Relaxed surfaces of BaO (P63/mmc)

Miller indices refer to the conventional cell with roughly a = 4.5 Å, c = 5.5 Å. A slab's termination, or an adsorbate's site, needn't be the most stable one. Unless it was free, the lattice is the bulk crystal's, which may come from another functional.

A (0001) slab (6 Ba and 6 O atoms), relaxed in r2SCAN:
12
Lattice="4.5385 0 0 -2.2692 3.9304 0 0 0 29.739" pbc="T T F"
Ba 0 2.62 7.913
O 2.269 1.31 8.082
O 0 2.62 10.55
Ba 2.269 1.31 10.674
Ba 0 2.62 13.475
O 2.269 1.31 13.558
O 0 2.62 16.181
Ba 2.269 1.31 16.264
Ba 0 2.62 19.065
O 2.269 1.31 19.189
O 0 2.62 21.657
Ba 2.269 1.31 21.826

A (11-20) slab (14 Ba and 14 O atoms), relaxed in r2SCAN:
28
Lattice="5.5756 0 0 0 7.8609 0 0 0 29.4154" pbc="T T F"
Ba 1.394 2.625 7.921
Ba 4.182 5.236 7.921
O 4.182 2.822 8.142
O 1.394 5.039 8.142
O 1.394 1.366 10.114
O 4.182 6.494 10.114
Ba 4.182 1.326 10.185
Ba 1.394 6.534 10.185
Ba 1.394 2.634 12.429
Ba 4.182 5.227 12.429
O 4.182 2.62 12.456
O 1.394 5.241 12.456
O 1.394 1.327 14.708
Ba 4.182 1.305 14.708
O 4.182 6.534 14.708
Ba 1.394 6.556 14.708
Ba 1.394 2.634 16.986
O 4.182 2.62 16.959
O 1.394 5.241 16.959
Ba 4.182 5.227 16.986
Ba 4.182 1.326 19.23
Ba 1.394 6.534 19.23
O 1.394 1.366 19.302
O 4.182 6.494 19.302
O 4.182 2.822 21.273
O 1.394 5.039 21.273
Ba 1.394 2.625 21.495
Ba 4.182 5.236 21.495
